Relaxed point defects in AgCuIn2S4 (I-4)

Each is one defect in a periodic cell, named by the atoms that it adds and removes. Nearby atoms may have rearranged, and its site needn't be the most stable one. Unless it was free, the lattice is the bulk crystal's, which may come from another functional.

One S vacancy (Ag6Cu6In12S23, charge +2), loosely relaxed in r2SCAN+rVV10:
47
Lattice="2.8213 -8.464 -5.6565 2.8213 8.464 -5.6565 8.464 -2.8213 5.6565" pbc="T T T"
Cu 5.586 -2.952 -8.536
Cu 5.246 3.173 -8.083
In 8.878 -0.584 -8.02
S 4.17 -4.104 -7.156
S 6.864 -1.6 -7.16
S 4.337 1.368 -7.206
In 6.031 -5.159 -6.074
Ag 2.882 2.833 -5.758
In 5.673 0.002 -5.65
In 5.592 5.642 -5.662
Ag 8.356 -2.977 -5.573
In 11.352 0.038 -5.527
S 9.799 -1.366 -4.2
S 7.207 1.275 -4.22
S 4.188 4.29 -4.166
S 12.76 -4.352 -4.143
S 4.185 -1.258 -4.135
S 7.018 -4.456 -3.992
Cu 8.506 -0.031 -2.851
Cu 2.829 0.083 -2.873
In 5.767 2.794 -2.94
Cu 8.505 -5.739 -2.784
In 11.226 -2.886 -2.839
In 5.581 -2.779 -2.789
S 4.165 1.412 -1.584
S 9.741 -9.849 -1.508
S 7.161 -7.066 -1.473
S 9.706 -4.301 -1.497
S 1.568 -1.284 -1.518
S 7.152 -1.332 -1.534
S 9.786 1.366 -1.549
S 7.136 4.298 -1.501
S 4.145 -4.305 -1.448
Ag 10.971 5.353 -0.306
Ag 5.692 0.094 -0.079
Ag 5.731 -5.618 0.008
In 8.434 -2.789 -0.004
In 8.483 2.804 -0.023
Ag 11.252 -5.494 0.052
S 4.347 -1.488 1.362
S 9.96 -1.474 1.438
S 9.958 -7.049 1.54
S 6.966 -4.064 1.526
S 7.006 1.517 1.484
In 8.444 -5.55 2.845
Cu 5.582 -2.743 2.841
In 8.466 -0.033 2.76

One S vacancy (Ag6Cu6In12S23, charge -2), loosely relaxed in r2SCAN+rVV10:
47
Lattice="2.8213 -8.464 -5.6565 2.8213 8.464 -5.6565 8.464 -2.8213 5.6565" pbc="T T T"
Cu 5.697 -2.667 -8.583
In 7.954 0.308 -8.612
Cu 5.37 3.022 -8.178
S 4.353 -4.081 -7.393
S 4.325 1.362 -7.102
S 6.992 -1.611 -7.034
In 5.114 -5.935 -5.713
Ag 2.879 -2.914 -5.747
In 11.263 -0.046 -5.721
In 5.695 -0.13 -5.62
Ag 2.86 2.843 -5.631
Ag 8.44 -3.059 -5.548
Ag 3.38 -7.966 -5.246
S 6.889 -4.566 -4.252
S 12.893 -4.132 -4.314
S 9.806 -1.358 -4.164
S 7.115 1.297 -4.162
S 4.238 4.378 -4.194
S 4.133 -1.377 -4.145
Cu 8.404 -5.665 -2.899
In 5.656 -2.935 -2.91
In 11.302 -2.865 -2.868
Cu 2.832 0.006 -2.832
Cu 8.468 -0.02 -2.83
In 5.65 2.837 -2.813
S 7.188 -7.078 -1.573
S 9.759 -4.337 -1.577
S 4.123 1.41 -1.559
S 7.116 -1.41 -1.546
S 9.819 1.358 -1.536
S 7.218 4.298 -1.528
S 9.914 -9.99 -1.427
S 4.165 -4.323 -1.444
S 1.511 -1.288 -1.414
Ag 5.781 -5.741 -0.002
In 8.475 -2.848 -0.048
Ag 5.539 -0.025 -0.04
In 8.56 2.868 -0.009
In 2.952 -2.723 0.054
S 7.015 1.537 1.399
S 9.942 -7.178 1.5
S 7.026 -4.126 1.515
S 9.914 -1.521 1.462
S 4.26 -1.403 1.62
Cu 5.676 -2.731 2.833
In 8.435 0.033 2.805
In 8.544 -5.597 2.857

One S vacancy (Ag6Cu6In12S23, charge +1, atomic moments summing to 0.7 μB), loosely relaxed in r2SCAN+rVV10:
47
Lattice="2.8213 -8.464 -5.6565 2.8213 8.464 -5.6565 8.464 -2.8213 5.6565" pbc="T T T"
Cu 5.542 -3.048 -8.529
Cu 5.241 3.173 -8.078
In 9.111 -0.885 -7.755
S 4.372 1.358 -7.19
S 4.062 -4.131 -7.136
S 6.777 -1.719 -7.122
In 6.179 -4.851 -6.229
In 5.679 -0.083 -5.665
In 5.611 5.67 -5.657
Ag 8.443 -2.963 -5.524
Ag 2.818 -2.629 -5.547
S 7.22 1.238 -4.269
S 12.764 -4.396 -4.15
S 9.866 -1.369 -4.154
S 4.186 4.271 -4.206
S 4.175 -1.211 -4.054
S 7.028 -4.442 -3.986
In 5.758 2.733 -3.003
Cu 8.5 -0.052 -2.868
Cu 8.525 -5.735 -2.764
In 11.278 -2.903 -2.818
In 5.594 -2.788 -2.786
Cu 2.779 0.142 -2.828
Cu 8.354 5.728 -2.84
S 9.786 1.361 -1.575
S 4.116 1.509 -1.586
S 9.695 -9.85 -1.505
S 7.158 -7.009 -1.491
S 4.138 -4.301 -1.452
S 9.729 -4.29 -1.484
S 1.54 -1.272 -1.505
S 7.141 -1.312 -1.529
S 7.125 4.234 -1.543
Ag 10.929 5.363 -0.306
Ag 11.329 -0.009 -0.138
Ag 5.645 0.169 -0.139
Ag 5.745 -5.607 -0.004
In 8.42 -2.782 -0.023
In 8.475 2.779 -0.037
In 8.491 -8.351 0.104
S 4.356 -1.457 1.289
S 9.935 -1.462 1.421
S 6.966 -4.048 1.53
S 6.988 1.517 1.47
S 9.956 -7.041 1.55
In 8.442 -5.533 2.841
In 8.421 -0.057 2.76

One S vacancy (Ag6Cu6In12S23, charge -1, atomic moments summing to 0.7 μB), relaxed in r2SCAN+rVV10:
47
Lattice="2.8213 -8.464 -5.6565 2.8213 8.464 -5.6565 8.464 -2.8213 5.6565" pbc="T T T"
Cu 5.669 -2.732 -8.525
Cu 5.294 3.09 -8.206
S 4.369 -4.161 -7.283
S 7.004 -1.52 -7.112
S 4.324 1.39 -7.137
In 11.219 -0.045 -5.738
In 5.216 -5.95 -5.62
Ag 8.391 -2.998 -5.574
In 5.696 -0.071 -5.636
Ag 2.855 2.842 -5.639
Ag 3.388 -7.973 -5.2
S 12.9 -4.165 -4.264
S 6.905 -4.532 -4.241
S 4.145 -1.348 -4.175
S 9.788 -1.35 -4.172
S 4.222 4.361 -4.17
S 7.104 1.322 -4.141
In 5.319 -8.317 -3.096
Cu 8.404 -5.678 -2.908
In 5.638 -2.898 -2.908
In 11.291 -2.855 -2.874
Cu 2.828 -0.002 -2.83
Cu 8.471 -0.002 -2.829
In 5.636 2.84 -2.778
S 7.121 -7.091 -1.623
S 9.747 -4.33 -1.589
S 7.125 -1.402 -1.555
S 4.145 -4.333 -1.487
S 4.113 1.383 -1.52
S 9.813 1.367 -1.527
S 7.201 4.305 -1.494
S 9.944 -9.981 -1.378
S 1.513 -1.294 -1.414
Ag 11.323 -5.697 -0.097
In 8.475 -2.841 -0.051
Ag 5.747 -5.737 -0.014
In 2.917 -2.778 0.031
Ag 5.592 -0.013 -0.035
In 8.564 2.874 0.001
S 9.887 -7.142 1.449
S 7.036 1.534 1.428
S 7.009 -4.123 1.497
S 9.922 -1.527 1.468
S 4.319 -1.481 1.574
In 8.455 0.019 2.807
In 8.514 -5.581 2.857
Cu 5.723 -2.759 2.879

One In vacancy (Ag6Cu6In11S24, charge -3), loosely relaxed in r2SCAN+rVV10:
47
Lattice="2.8213 -8.464 -5.6565 2.8213 8.464 -5.6565 8.464 -2.8213 5.6565" pbc="T T T"
Cu 5.712 -2.875 -8.537
In 8.456 -0.041 -8.488
Cu 5.633 2.809 -8.455
S 4.336 -4.174 -7.141
S 6.917 -1.446 -7.147
S 4.315 1.453 -7.118
In 5.74 -5.748 -5.757
Ag 8.529 -2.903 -5.75
In 11.266 -0.024 -5.669
Ag 8.366 2.705 -5.593
Ag 2.835 8.439 -5.647
In 5.758 0.102 -5.544
Ag 2.902 2.951 -5.548
In 5.536 5.56 -5.532
S 4.195 -6.937 -4.151
S 12.746 -4.38 -4.156
S 7.081 -4.33 -4.166
S 4.163 -1.298 -4.174
S 9.81 -1.33 -4.149
S 7.021 1.396 -4
S 4.301 4.24 -3.995
Cu 8.48 -5.636 -2.86
Cu 8.41 0.026 -2.893
In 5.598 -2.826 -2.842
In 11.333 -2.823 -2.844
In 11.249 2.806 -2.787
Cu 8.444 5.613 -2.773
Cu 2.884 0.056 -2.73
S 4.224 1.49 -1.651
S 7.089 4.222 -1.635
S 9.808 -9.903 -1.528
S 7.155 -6.997 -1.519
S 4.113 -4.272 -1.478
S 9.778 -4.267 -1.516
S 1.533 -1.386 -1.517
S 7.136 -1.376 -1.512
S 9.762 1.32 -1.48
Ag 5.521 0.084 -0.104
In 8.369 2.929 -0.119
Ag 11.276 -5.651 0.007
In 8.446 -2.814 0.006
S 9.902 -7.17 1.509
S 6.99 -4.151 1.486
S 4.311 -1.497 1.484
S 9.943 -1.535 1.502
S 7.007 1.508 1.456
In 8.503 0.045 2.789

One In vacancy (Ag6Cu6In11S24, charge -2, atomic moments summing to 0.8 μB), relaxed in r2SCAN+rVV10:
47
Lattice="2.8213 -8.464 -5.6565 2.8213 8.464 -5.6565 8.464 -2.8213 5.6565" pbc="T T T"
Cu 5.662 -2.836 -8.512
In 8.454 -0.033 -8.489
Cu 5.639 2.806 -8.451
S 4.332 -4.18 -7.132
S 6.926 -1.447 -7.128
S 4.326 1.447 -7.115
In 5.75 -5.756 -5.75
Ag 8.532 -2.905 -5.754
In 11.272 -0.016 -5.674
Ag 8.39 2.702 -5.61
Ag 2.896 2.935 -5.576
In 5.741 0.093 -5.53
In 5.549 5.565 -5.542
S 4.195 -6.937 -4.151
S 12.746 -4.36 -4.174
S 7.083 -4.326 -4.168
S 4.165 -1.305 -4.162
S 9.811 -1.341 -4.156
S 7.077 1.373 -4.013
S 4.214 4.282 -4.012
Cu 8.478 -5.635 -2.867
Cu 8.455 0.022 -2.872
In 5.602 -2.838 -2.83
In 11.328 -2.83 -2.822
In 11.265 2.809 -2.8
Cu 8.444 5.6 -2.772
Cu 2.884 0.059 -2.73
S 4.232 1.495 -1.673
S 7.083 4.219 -1.644
S 9.801 -9.905 -1.53
S 7.156 -6.995 -1.523
S 4.115 -4.285 -1.464
S 9.773 -4.278 -1.514
S 1.536 -1.39 -1.515
S 7.136 -1.365 -1.51
S 9.774 1.335 -1.469
Ag 5.504 0.082 -0.11
In 8.354 2.923 -0.109
Ag 11.277 -5.645 0.012
In 8.447 -2.816 0.006
Ag 0.023 -0.007 -0.006
S 9.909 -7.177 1.511
S 6.991 -4.153 1.493
S 4.302 -1.504 1.49
S 9.94 -1.53 1.497
S 6.997 1.504 1.452
In 8.493 0.041 2.789

One interstitial S atom (Ag6Cu6In12S25, charge -2), loosely relaxed in r2SCAN+rVV10:
49
Lattice="2.8213 -8.464 -5.6565 2.8213 8.464 -5.6565 8.464 -2.8213 5.6565" pbc="T T T"
Cu 5.64 -2.885 -8.486
Cu 5.46 2.923 -8.516
S 4.259 -4.242 -7.232
S 6.949 -1.48 -7.189
S 4.245 1.478 -7.154
In 5.539 -5.625 -5.659
Ag 8.5 -2.833 -5.684
In 5.647 0.02 -5.71
Ag 8.356 2.82 -5.726
In 5.715 5.47 -5.475
Ag 3.134 1.854 -4.826
S 4.163 -1.356 -4.285
S 12.756 -4.39 -4.172
S 7.013 -4.263 -4.205
S 9.849 -1.264 -4.213
S 7.066 1.353 -4.199
S 4.075 -6.902 -4.116
S 4.19 4.167 -4.053
S 9.637 -6.743 -4.012
Cu 8.66 0.263 -2.957
In 5.595 -8.432 -2.864
In 11.276 -2.848 -2.909
Cu 8.289 -5.478 -2.751
In 5.584 -2.772 -2.846
Cu 8.518 5.628 -2.752
Cu 3.155 -0.066 -2.659
In 5.758 2.836 -2.675
S 10.023 1.821 -1.972
S 7.06 -1.129 -1.767
S 4.071 -4.277 -1.59
S 9.795 -9.884 -1.467
S 7.085 -6.985 -1.504
S 9.63 -4.073 -1.532
S 4.224 1.39 -1.353
S 7.275 4.251 -1.384
S 1.766 -1.406 -1.219
Ag 11.195 -5.556 -0.238
In 8.394 -2.397 -0.102
In 8.507 -8.352 0
In 8.611 2.514 -0.022
Ag 11.293 5.577 -0.033
Ag 5.762 -0.023 0.164
S 9.366 0.057 0.386
S 6.733 -3.876 1.145
S 9.92 -6.948 1.435
S 4.292 -1.514 1.611
S 9.614 -2.545 2.07
In 8.596 -4.968 2.543
In 8.409 -0.058 2.636

One interstitial Ag atom (Ag7Cu6In12S24, charge +1), relaxed in r2SCAN+rVV10:
49
Lattice="2.8213 -8.464 -5.6565 2.8213 8.464 -5.6565 8.464 -2.8213 5.6565" pbc="T T T"
Cu 5.682 -2.78 -8.48
Cu 5.65 2.808 -8.481
S 4.411 -4.168 -7.162
S 6.968 -1.433 -7.155
S 4.344 1.501 -7.125
Ag 2.834 -8.424 -5.66
In 5.68 -5.667 -5.652
Ag 2.86 -2.875 -5.669
Ag 8.461 -2.748 -5.612
In 5.676 0.028 -5.644
In 11.262 0.011 -5.627
Ag 2.852 2.831 -5.605
Ag 8.447 2.778 -5.637
S 4.194 -6.94 -4.151
S 7.132 -4.329 -4.174
S 4.167 -1.309 -4.2
S 4.19 4.37 -4.152
S 9.852 -6.861 -4.116
S 12.803 -4.26 -4.103
S 9.819 -1.278 -4.096
S 7.121 1.305 -4.099
In 5.551 -2.904 -2.915
In 5.655 -8.458 -2.833
Cu 8.404 -5.59 -2.769
In 11.306 -2.774 -2.79
Cu 2.938 -0.033 -2.779
In 5.667 2.868 -2.837
Cu 8.489 0.036 -2.749
S 7.129 -1.499 -1.58
S 9.743 -9.931 -1.482
S 7.154 -6.998 -1.493
S 4.12 -4.316 -1.486
S 9.835 -4.332 -1.522
S 1.557 -1.303 -1.482
S 4.182 1.38 -1.521
S 9.817 1.532 -1.527
S 7.121 4.382 -1.512
In 8.453 -2.985 -0.019
In 2.852 -2.803 0.007
Ag 5.66 0.014 -0.016
In 8.485 3.04 0.011
Ag 8.489 -0.01 0.066
S 9.967 -7.168 1.495
S 6.975 -4.169 1.523
S 4.32 -1.483 1.494
S 9.908 -1.594 1.566
In 8.592 -5.573 2.78
Cu 5.651 -2.802 2.811
In 8.47 0.017 2.983

One interstitial Cu atom (Ag6Cu7In12S24, charge +1), loosely relaxed in r2SCAN+rVV10:
49
Lattice="2.8213 -8.464 -5.6565 2.8213 8.464 -5.6565 8.464 -2.8213 5.6565" pbc="T T T"
Cu 5.656 -2.808 -8.499
In 8.254 0 -8.495
S 4.327 1.461 -7.183
S 4.395 -4.136 -7.116
S 6.906 -1.492 -7.108
Ag 2.826 -2.813 -5.652
Ag 2.834 2.845 -5.683
In 5.698 -5.642 -5.648
Ag 8.449 -2.864 -5.65
In 5.604 0.016 -5.635
Ag 8.436 2.867 -5.624
Ag 2.828 8.389 -5.64
In 11.269 -0.011 -5.527
S 4.113 -6.91 -4.217
S 12.732 -4.348 -4.152
S 7.12 1.307 -4.167
S 4.175 4.348 -4.172
S 7.151 -4.376 -4.112
S 9.781 -1.358 -4.129
S 4.187 -1.334 -4.14
Cu 8.464 -8.479 -2.93
In 5.659 2.841 -2.862
Cu 8.474 -5.714 -2.799
Cu 2.804 -5.63 -2.835
In 11.27 -2.853 -2.803
In 5.68 -2.826 -2.833
Cu 2.87 0.002 -2.824
Cu 8.457 0 -2.831
S 9.797 -9.839 -1.52
S 7.114 -7.097 -1.515
S 4.146 -4.302 -1.541
S 9.754 -4.319 -1.491
S 1.508 -1.328 -1.54
S 7.155 -1.341 -1.495
S 4.165 1.37 -1.517
S 9.773 1.36 -1.533
S 7.154 4.333 -1.545
In 2.786 -2.857 -0.083
In 8.478 2.865 -0.075
In 8.47 -2.81 -0.008
Ag 5.647 0.014 0.009
S 9.926 -7.114 1.524
S 6.975 -4.084 1.492
S 4.171 -1.479 1.5
S 9.998 -1.54 1.474
S 7.102 1.503 1.523
In 8.433 -5.601 2.816
Cu 5.64 -2.741 2.805
In 8.662 0.013 2.83

One interstitial In atom (Ag6Cu6In13S24, charge +3), loosely relaxed in r2SCAN+rVV10:
49
Lattice="2.8213 -8.464 -5.6565 2.8213 8.464 -5.6565 8.464 -2.8213 5.6565" pbc="T T T"
Ag 5.619 0.036 -11.249
Cu 5.42 -2.907 -8.632
In 8.36 -0.005 -8.457
S 4.462 1.173 -7.394
S 6.857 -1.622 -7.28
S 4.244 -4.23 -7.191
Ag 4.524 3.078 -6.061
In 5.639 -5.634 -5.662
Ag 8.392 -2.778 -5.663
In 5.649 -0.191 -5.668
In 11.125 0.001 -5.568
Ag 8.462 2.874 -5.595
S 4.167 -6.928 -4.18
S 7.111 -4.348 -4.173
S 12.634 -4.329 -4.241
S 4.101 -1.344 -4.156
S 7.116 1.229 -4.211
S 9.689 -1.342 -4.084
S 4.42 4.499 -4.131
Cu 2.868 -5.577 -2.873
In 5.647 -2.838 -2.902
Cu 2.752 0.029 -2.906
Cu 8.337 -5.673 -2.773
In 11.098 -2.918 -2.828
In 5.699 2.657 -2.791
In 11.271 2.827 -2.815
Cu 8.41 5.642 -2.818
Cu 8.36 -0.041 -2.745
S 4.045 1.35 -1.566
S 7.025 4.325 -1.572
S 7.037 -7.022 -1.457
S 4.14 -4.254 -1.492
S 7.035 -1.368 -1.453
S 1.432 -1.252 -1.539
S 9.6 -10.008 -1.358
S 9.686 -4.376 -1.444
S 9.655 1.359 -1.412
In 3.029 -2.486 -0.162
Ag 11.237 -5.717 0.038
In 8.361 -2.861 -0.033
Ag 5.557 0.075 -0.026
In 8.192 2.931 0.008
In 10.593 0.748 0.828
S 9.853 -7.182 1.542
S 6.883 1.515 1.545
S 6.965 -4.115 1.575
S 4.324 -1.418 1.575
S 9.77 -1.436 1.581
In 8.154 -0.013 3.036

One interstitial In atom (Ag6Cu6In13S24, charge +1), loosely relaxed in r2SCAN+rVV10:
49
Lattice="2.8213 -8.464 -5.6565 2.8213 8.464 -5.6565 8.464 -2.8213 5.6565" pbc="T T T"
In 8.466 -0.032 -8.477
Cu 5.258 -2.429 -7.985
S 4.336 1.553 -7.17
S 4.248 -4.235 -7.065
S 6.951 -1.366 -7.007
Ag 8.47 -2.868 -5.7
Ag 8.44 2.781 -5.664
In 5.664 -5.67 -5.611
In 5.565 0.108 -5.595
In 2.346 4.102 -4.278
S 7.131 -4.335 -4.172
S 4.143 -1.304 -4.166
S 9.808 -1.325 -4.216
S 4.19 -6.962 -4.123
S 12.765 -4.193 -4.085
S 7.129 1.288 -4.14
S 4.731 4.656 -3.799
Cu 2.84 -5.601 -2.864
In 5.648 -2.817 -2.91
Cu 8.452 -0.12 -2.874
Cu 8.41 -5.691 -2.842
In 11.23 -2.748 -2.802
Cu 2.796 -0.065 -2.817
In 5.837 2.752 -2.67
S 9.65 1.451 -1.725
S 4.187 -4.302 -1.556
S 9.724 -4.299 -1.574
S 4.067 1.398 -1.584
S 9.767 -9.964 -1.47
S 7.135 -7.012 -1.495
S 1.511 -1.388 -1.464
S 7.105 -1.369 -1.523
S 7.276 4.298 -1.398
Ag 10.593 -0.595 -0.64
In 8.323 -2.944 -0.062
In 3.032 -2.747 -0.071
Ag 5.608 0.085 -0.111
In 8.472 -8.447 -0.007
Ag 11.217 -5.547 -0.016
Ag 0.054 0.027 -0.002
In 8.522 2.793 0.096
S 9.956 -7.145 1.473
S 6.923 -4.17 1.513
S 9.809 -1.705 1.511
S 4.401 -1.412 1.502
S 6.928 1.505 1.485
In 8.504 -5.62 2.769
Cu 5.637 -2.803 2.839
In 8.357 -0.048 2.79

One interstitial In atom (Ag6Cu6In13S24, charge +2, atomic moments summing to 0.7 μB), relaxed in r2SCAN+rVV10:
49
Lattice="2.8213 -8.464 -5.6565 2.8213 8.464 -5.6565 8.464 -2.8213 5.6565" pbc="T T T"
Ag 5.622 0.034 -11.226
Cu 5.469 -2.902 -8.583
In 8.384 0.009 -8.444
S 4.39 1.21 -7.374
S 6.869 -1.577 -7.254
S 4.245 -4.224 -7.154
Ag 4.444 3.084 -5.99
In 5.624 -5.647 -5.661
Ag 8.373 -2.809 -5.682
In 5.597 -0.167 -5.681
In 11.169 0.012 -5.579
Ag 8.429 2.852 -5.606
S 7.107 -4.365 -4.174
S 12.646 -4.31 -4.192
S 4.094 -1.358 -4.152
S 7.064 1.233 -4.233
S 4.161 -6.918 -4.143
S 9.69 -1.339 -4.146
S 4.488 4.532 -4.08
In 11.069 -2.907 -2.858
In 5.646 -2.845 -2.904
Cu 2.753 -0.041 -2.851
Cu 8.363 -5.699 -2.805
Cu 2.83 -5.582 -2.824
Cu 8.361 -0.038 -2.826
In 5.706 2.694 -2.782
Cu 8.413 5.661 -2.796
S 4.041 1.358 -1.578
S 9.634 1.387 -1.566
S 7.063 -7.006 -1.451
S 9.669 -4.366 -1.466
S 4.135 -4.246 -1.494
S 7.058 -1.361 -1.498
S 1.426 -1.304 -1.482
S 7.063 4.317 -1.535
S 9.64 -9.989 -1.367
In 3.031 -2.525 -0.098
Ag 5.586 0.096 -0.068
Ag 11.216 -5.7 0.022
In 8.343 -2.86 -0.035
In 8.287 2.895 -0.001
In 10.486 0.774 0.845
S 9.863 -7.168 1.549
S 6.925 -4.113 1.548
S 6.915 1.5 1.527
S 9.77 -1.576 1.589
S 4.362 -1.374 1.573
In 8.432 -5.614 2.824
In 8.231 -0.046 2.983

S in place of one Ag atom (Ag5Cu6In12S25, charge +1), loosely relaxed in r2SCAN+rVV10:
48
Lattice="2.8213 -8.464 -5.6565 2.8213 8.464 -5.6565 8.464 -2.8213 5.6565" pbc="T T T"
S 6.109 -0.362 -10.736
Cu 5.588 2.829 -8.476
Cu 5.591 -2.885 -8.406
In 8.529 -0.13 -8.394
S 4.23 -4.197 -7.162
S 6.946 -1.522 -7.106
S 4.328 1.483 -7.122
In 5.584 -5.658 -5.746
Ag 8.457 2.814 -5.669
Ag 2.83 2.891 -5.656
Ag 8.423 -2.937 -5.574
In 5.656 0.004 -5.639
S 4.144 -1.304 -4.192
S 9.784 -1.292 -4.209
S 4.111 -7.052 -4.071
S 6.997 -4.435 -4.139
S 7.105 1.332 -4.146
S 4.172 4.372 -4.136
S 12.816 -4.295 -4.038
Cu 2.79 0.055 -2.931
Cu 8.463 -5.646 -2.83
In 5.596 -2.813 -2.846
In 11.223 -2.696 -2.793
Cu 8.475 0.023 -2.846
In 5.642 2.847 -2.826
S 1.579 -1.361 -1.631
S 7.132 -1.345 -1.558
S 9.802 -9.962 -1.516
S 7.147 -6.995 -1.519
S 4.112 -4.314 -1.53
S 9.767 -4.261 -1.549
S 4.11 1.35 -1.54
S 9.793 1.386 -1.538
S 7.159 4.351 -1.536
In 8.49 -8.495 -0.068
In 8.508 2.895 -0.079
Ag 11.208 -5.622 0.004
In 2.805 -2.815 -0.023
In 8.436 -2.802 -0.04
Ag 5.713 0.09 -0.02
S 4.318 -1.473 1.417
S 9.902 -1.462 1.431
S 9.903 -7.173 1.48
S 6.968 -4.108 1.457
S 7.051 1.62 1.466
In 8.44 -5.617 2.75
Cu 5.648 -2.747 2.787
In 8.385 -0.027 2.782

S in place of one Ag atom (Ag5Cu6In12S25, charge +2, atomic moments summing to 0.8 μB), loosely relaxed in r2SCAN+rVV10:
48
Lattice="2.8213 -8.464 -5.6565 2.8213 8.464 -5.6565 8.464 -2.8213 5.6565" pbc="T T T"
S 5.664 -0.057 -10.705
Cu 5.681 -2.836 -8.385
In 8.561 -0.197 -8.384
Cu 5.592 2.837 -8.449
S 4.265 -4.193 -7.195
S 4.323 1.516 -7.067
S 6.988 -1.523 -7.03
In 5.571 -5.678 -5.744
Ag 8.456 2.739 -5.703
In 5.661 0.023 -5.609
Ag 2.814 2.925 -5.598
Ag 8.428 -2.994 -5.516
S 4.16 -1.337 -4.201
S 9.787 -1.3 -4.208
S 6.97 -4.472 -4.118
S 7.107 1.343 -4.115
S 4.193 4.401 -4.129
S 4.036 -7.117 -3.981
S 12.878 -4.204 -3.94
Cu 2.824 0.005 -2.93
Cu 8.473 -5.643 -2.837
In 5.604 -2.816 -2.822
Cu 8.481 0.012 -2.845
In 5.642 2.862 -2.807
In 11.18 -2.641 -2.695
S 9.728 -9.93 -1.686
S 1.554 -1.369 -1.665
S 7.16 -7.024 -1.554
S 9.833 1.369 -1.561
S 4.129 -4.32 -1.515
S 9.755 -4.27 -1.53
S 7.142 -1.341 -1.545
S 4.111 1.335 -1.533
S 7.171 4.371 -1.516
In 8.502 -8.522 -0.08
In 2.78 -2.81 -0.085
In 8.558 2.888 -0.12
Ag 11.249 -5.632 -0.036
In 8.415 -2.813 -0.023
Ag 5.739 0.12 -0.01
S 9.949 -7.215 1.431
S 6.969 -4.177 1.424
S 4.306 -1.477 1.358
S 9.933 -1.503 1.431
S 7.093 1.67 1.447
In 8.503 -5.649 2.713
Cu 5.618 -2.812 2.68
In 8.432 -0.003 2.726

S in place of one Cu atom (Ag6Cu5In12S25, charge +1), loosely relaxed in r2SCAN+rVV10:
48
Lattice="2.8213 -8.464 -5.6565 2.8213 8.464 -5.6565 8.464 -2.8213 5.6565" pbc="T T T"
S 4.976 2.229 -8.762
Cu 5.626 -2.834 -8.477
S 6.9 -1.369 -7.242
S 4.364 -4.17 -7.11
S 3.929 1.43 -7.081
Ag 8.358 -2.77 -5.765
In 5.793 -5.614 -5.688
In 11.198 -0.108 -5.699
In 5.701 0.058 -5.652
Ag 2.83 -2.943 -5.51
S 4.433 -7.166 -4.395
S 9.737 -1.356 -4.161
S 4.218 -1.273 -4.201
S 7.167 1.383 -4.209
S 4.261 4.452 -4.157
S 12.716 -4.361 -4.136
S 7.178 -4.3 -4.133
In 5.763 -8.501 -2.856
In 11.059 -3.022 -2.895
Cu 2.933 0.06 -2.852
Cu 8.467 0.052 -2.869
In 5.701 2.888 -2.873
Cu 8.444 -5.66 -2.802
In 5.714 -2.761 -2.823
In 11.269 2.962 -2.655
S 4.179 -4.184 -1.579
S 4.256 1.396 -1.557
S 9.834 -9.933 -1.468
S 7.144 -7.002 -1.465
S 1.63 -1.292 -1.522
S 7.235 -1.314 -1.504
S 9.742 1.399 -1.517
S 7.164 4.337 -1.491
S 9.736 -4.425 -1.358
Ag 5.632 -5.505 -0.081
In 2.967 -2.757 -0.019
In 8.481 -2.787 0.038
Ag 5.685 0.012 -0.018
In 8.397 2.817 0.011
Ag 11.254 5.512 -0.022
Ag 11.161 0.25 0.196
S 7.033 -4.144 1.515
S 4.44 -1.533 1.532
S 9.964 -1.49 1.535
S 6.994 1.502 1.548
S 9.794 -7.252 1.617
Cu 5.738 -2.847 2.871
In 8.496 0.023 2.867

S in place of one In atom (Ag6Cu6In11S25, charge +1), relaxed in r2SCAN+rVV10:
48
Lattice="2.8213 -8.464 -5.6565 2.8213 8.464 -5.6565 8.464 -2.8213 5.6565" pbc="T T T"
Cu 5.622 -2.852 -8.523
S 6.837 -1.324 -7.328
S 4.489 1.279 -7.302
S 4.287 -4.121 -7.148
S 5.643 -0.058 -6.156
In 5.667 -5.534 -5.663
Ag 8.333 -2.742 -5.712
Ag 2.971 2.696 -5.725
Ag 2.838 -8.431 -5.635
In 5.64 5.622 -5.631
Ag 2.921 -2.771 -5.508
Ag 8.383 2.738 -5.535
S 4.205 -6.909 -4.198
S 12.748 -4.374 -4.235
S 9.817 -1.329 -4.169
S 7.09 -4.251 -4.109
S 4.171 4.289 -4.146
S 4.088 -1.24 -4.006
S 7.162 1.261 -4.021
In 5.751 -8.334 -2.914
In 11.206 -2.957 -2.921
Cu 2.873 -5.624 -2.812
Cu 8.463 -5.589 -2.802
In 5.566 -2.753 -2.802
Cu 8.472 -0.026 -2.773
In 5.668 2.757 -2.827
In 11.284 2.796 -2.837
Cu 8.466 5.607 -2.796
Cu 2.765 0.016 -2.727
S 9.795 -9.927 -1.532
S 7.173 -6.946 -1.459
S 1.477 -1.386 -1.47
S 9.835 1.289 -1.475
S 7.095 4.321 -1.472
S 4.159 -4.317 -1.436
S 9.798 -4.325 -1.439
S 7.152 -1.381 -1.445
S 4.106 1.388 -1.446
In 8.425 2.778 -0.062
In 8.487 -8.482 -0.013
In 8.47 -2.831 0.042
Ag 5.623 -0.012 0.006
S 9.942 -7.2 1.53
S 6.996 -4.152 1.523
S 4.293 -1.534 1.539
S 9.948 -1.484 1.507
S 6.957 1.542 1.499
In 8.459 0.038 2.799
